Relaxed surfaces of GaPd5As (P4/mmm)

Miller indices refer to the conventional cell with roughly a = 4.0 Å, c = 6.7 Å. A slab's termination, or an adsorbate's site, needn't be the most stable one. Unless it was free, the lattice is the bulk crystal's, which may come from another functional.

A (112) slab (4 As, 4 Ga and 20 Pd atoms), relaxed in RPBE:
28
Lattice="5.6953 0 0 0 9.0302 0 0 0 21.1762" pbc="T T F"
As 0 0.959 7.159
Pd 1.409 3.134 7.246
Pd 4.287 3.134 7.246
Pd 2.848 5.462 7.354
Ga 0 5.449 7.454
Pd 1.377 7.853 7.451
Pd 4.319 7.853 7.451
Pd 1.418 1.184 9.25
Pd 4.277 1.184 9.25
As 2.848 8.167 9.428
Ga 2.848 3.64 9.506
Pd 0 3.576 9.625
Pd 1.429 6.036 9.679
Pd 4.267 6.036 9.679
Pd 1.419 8.482 11.497
Pd 4.276 8.482 11.497
Pd 2.848 1.912 11.551
Ga 0 1.848 11.67
As 0 6.351 11.748
Pd 1.429 4.304 11.926
Pd 4.266 4.304 11.926
Ga 2.848 0.039 13.722
Pd 1.471 6.665 13.725
Pd 4.224 6.665 13.725
Pd 0 0.026 13.822
Pd 1.439 2.354 13.93
Pd 4.256 2.354 13.93
As 2.848 4.529 14.018

A (112) slab with H added as an adsorbate (8 As, 8 Ga, 1 H and 40 Pd atoms), relaxed in RPBE with the first 28 atoms held:
57
Lattice="5.6953 9.0302 0 -5.6953 9.0302 0 0 0 21.1762" pbc="T T F"
As 0 0.959 5.909
As 0 9.989 5.909
Pd -1.409 3.134 5.996
Pd 1.409 3.134 5.996
Pd -1.409 12.164 5.996
Pd 1.409 12.164 5.996
Pd -2.848 5.462 6.104
Pd 2.848 5.462 6.104
Ga 0 5.449 6.204
Pd -4.319 7.853 6.201
Pd -1.377 7.853 6.201
Pd 1.377 7.853 6.201
Pd 4.319 7.853 6.201
Ga 0 14.479 6.204
Pd -4.277 10.214 8
Pd -1.418 10.214 8
Pd 1.418 10.214 8
Pd 4.277 10.214 8
As -2.848 8.167 8.178
As 2.848 8.167 8.178
Ga -2.848 12.67 8.256
Ga 2.848 12.67 8.256
Pd 0 3.576 8.375
Pd -1.429 6.036 8.429
Pd 1.429 6.036 8.429
Pd 0 12.606 8.375
Pd -1.429 15.066 8.429
Pd 1.429 15.066 8.429
Pd -4.289 8.476 10.242
Pd 4.289 8.476 10.242
Pd -1.429 8.488 10.26
Pd 1.429 8.488 10.26
Pd -2.877 10.942 10.317
Pd 2.877 10.942 10.317
Ga 0 10.865 10.409
Ga 0 1.868 10.487
As 0 6.363 10.502
As 0 15.378 10.49
Pd -1.427 4.308 10.687
Pd 1.427 4.308 10.687
Pd -1.432 13.326 10.669
Pd 1.432 13.326 10.669
Pd -1.482 6.67 12.474
Pd 1.482 6.67 12.474
Ga -2.896 9.099 12.471
Ga 2.896 9.099 12.471
Pd -1.458 15.703 12.461
Pd 1.458 15.703 12.461
Pd 0 0.075 12.629
Pd 0 9.051 12.571
Pd -1.439 11.383 12.667
Pd 1.439 11.383 12.667
Pd -1.426 2.409 12.796
Pd 1.426 2.409 12.796
As -2.832 13.564 12.767
As 2.832 13.564 12.767
H 0 1.592 13.695

A (112) slab with H added as an adsorbate (8 As, 8 Ga, 1 H and 40 Pd atoms), relaxed in RPBE with the first 28 atoms held:
57
Lattice="5.6953 9.0302 0 -5.6953 9.0302 0 0 0 21.1762" pbc="T T F"
As 0 0.959 5.909
As 0 9.989 5.909
Pd -1.409 3.134 5.996
Pd 1.409 3.134 5.996
Pd -1.409 12.164 5.996
Pd 1.409 12.164 5.996
Pd -2.848 5.462 6.104
Pd 2.848 5.462 6.104
Ga 0 5.449 6.204
Pd -4.319 7.853 6.201
Pd -1.377 7.853 6.201
Pd 1.377 7.853 6.201
Pd 4.319 7.853 6.201
Ga 0 14.479 6.204
Pd -4.277 10.214 8
Pd -1.418 10.214 8
Pd 1.418 10.214 8
Pd 4.277 10.214 8
As -2.848 8.167 8.178
As 2.848 8.167 8.178
Ga -2.848 12.67 8.256
Ga 2.848 12.67 8.256
Pd 0 3.576 8.375
Pd -1.429 6.036 8.429
Pd 1.429 6.036 8.429
Pd 0 12.606 8.375
Pd -1.429 15.066 8.429
Pd 1.429 15.066 8.429
Pd -4.277 8.482 10.277
Pd -1.425 8.486 10.253
Pd 1.425 8.486 10.253
Pd 4.277 8.482 10.277
Pd -2.839 10.947 10.288
Pd 2.839 10.947 10.288
Ga 0 1.827 10.399
Ga 0 10.878 10.419
As 0 6.354 10.493
As 0 15.378 10.507
Pd -1.427 4.307 10.675
Pd 1.427 4.307 10.675
Pd -1.436 13.348 10.685
Pd 1.436 13.348 10.685
Pd -1.488 6.651 12.462
Pd 1.488 6.651 12.462
Ga -2.841 9.048 12.49
Ga 2.841 9.048 12.49
Pd -1.427 2.32 12.638
Pd 1.427 2.32 12.638
Pd 0 9.038 12.581
Pd -1.447 15.633 12.569
Pd 1.447 15.633 12.569
Pd -1.445 11.37 12.669
Pd 1.445 11.37 12.669
Pd 0 18.046 12.707
As -2.83 4.5 12.782
As 2.83 4.5 12.782
H 0 16.394 13.46

A (112) slab with O added as an adsorbate (8 As, 8 Ga, 1 O and 40 Pd atoms), relaxed in RPBE with the first 28 atoms held:
57
Lattice="5.6953 9.0302 0 -5.6953 9.0302 0 0 0 21.1762" pbc="T T F"
As 0 0.959 5.909
As 0 9.989 5.909
Pd -1.409 3.134 5.996
Pd 1.409 3.134 5.996
Pd -1.409 12.164 5.996
Pd 1.409 12.164 5.996
Pd -2.848 5.462 6.104
Pd 2.848 5.462 6.104
Ga 0 5.449 6.204
Pd -4.319 7.853 6.201
Pd -1.377 7.853 6.201
Pd 1.377 7.853 6.201
Pd 4.319 7.853 6.201
Ga 0 14.479 6.204
Pd -4.277 10.214 8
Pd -1.418 10.214 8
Pd 1.418 10.214 8
Pd 4.277 10.214 8
As -2.848 8.167 8.178
As 2.848 8.167 8.178
Ga -2.848 12.67 8.256
Ga 2.848 12.67 8.256
Pd 0 3.576 8.375
Pd -1.429 6.036 8.429
Pd 1.429 6.036 8.429
Pd 0 12.606 8.375
Pd -1.429 15.066 8.429
Pd 1.429 15.066 8.429
Pd 1.421 8.488 10.242
Pd 4.294 8.496 10.249
Pd -4.25 8.493 10.306
Pd -1.436 8.492 10.279
Pd 2.858 10.939 10.298
Pd -2.861 10.96 10.306
Ga 0.037 1.843 10.448
Ga -0.008 10.879 10.416
As 0 6.368 10.484
As 0.012 15.41 10.491
Pd -1.443 4.317 10.656
Pd 1.402 4.305 10.694
Pd 1.411 13.314 10.677
Pd -1.447 13.369 10.655
Ga 2.896 9.066 12.441
Pd -1.468 6.604 12.486
Pd 1.477 6.676 12.471
Pd 1.43 15.609 12.502
Pd -1.475 15.69 12.464
Pd 0.006 9.047 12.586
Pd 5.638 9.05 12.632
Pd -1.385 11.44 12.645
Pd -1.403 2.406 12.67
Ga -2.65 8.923 12.671
Pd 1.477 11.342 12.685
Pd 1.481 2.442 12.751
As 2.843 4.548 12.751
As 2.841 13.524 12.764
O -4.031 9.59 13.76

A (112) slab with O added as an adsorbate (8 As, 8 Ga, 1 O and 40 Pd atoms), relaxed in RPBE with the first 28 atoms held:
57
Lattice="5.6953 9.0302 0 -5.6953 9.0302 0 0 0 21.1762" pbc="T T F"
As 0 0.959 5.909
As 0 9.989 5.909
Pd -1.409 3.134 5.996
Pd 1.409 3.134 5.996
Pd -1.409 12.164 5.996
Pd 1.409 12.164 5.996
Pd -2.848 5.462 6.104
Pd 2.848 5.462 6.104
Ga 0 5.449 6.204
Pd -4.319 7.853 6.201
Pd -1.377 7.853 6.201
Pd 1.377 7.853 6.201
Pd 4.319 7.853 6.201
Ga 0 14.479 6.204
Pd -4.277 10.214 8
Pd -1.418 10.214 8
Pd 1.418 10.214 8
Pd 4.277 10.214 8
As -2.848 8.167 8.178
As 2.848 8.167 8.178
Ga -2.848 12.67 8.256
Ga 2.848 12.67 8.256
Pd 0 3.576 8.375
Pd -1.429 6.036 8.429
Pd 1.429 6.036 8.429
Pd 0 12.606 8.375
Pd -1.429 15.066 8.429
Pd 1.429 15.066 8.429
Pd 1.403 8.475 10.236
Pd -4.274 8.49 10.299
Pd -1.456 8.463 10.28
Pd 4.264 8.531 10.268
Pd -2.831 10.939 10.316
Pd 2.776 10.965 10.277
Ga 0.019 1.819 10.409
Ga -0.021 10.877 10.414
As -0.009 6.351 10.489
As 0.001 15.419 10.501
Pd -1.433 4.282 10.653
Pd 1.422 4.305 10.66
Pd -1.442 13.354 10.657
Pd 1.408 13.38 10.725
Pd -1.509 15.656 12.448
Pd -1.461 6.582 12.468
Pd 1.452 6.664 12.48
Ga 2.833 9.047 12.454
Pd -0.011 9.052 12.575
Pd 4.255 11.309 12.615
Pd 1.466 15.575 12.552
Pd 1.396 2.377 12.663
Pd 5.647 8.982 12.657
Ga -2.638 9.167 12.668
Pd 1.434 11.362 12.69
Pd -1.419 11.454 12.703
As 2.818 4.52 12.752
As 2.878 13.469 12.769
O -4.008 8.376 13.695
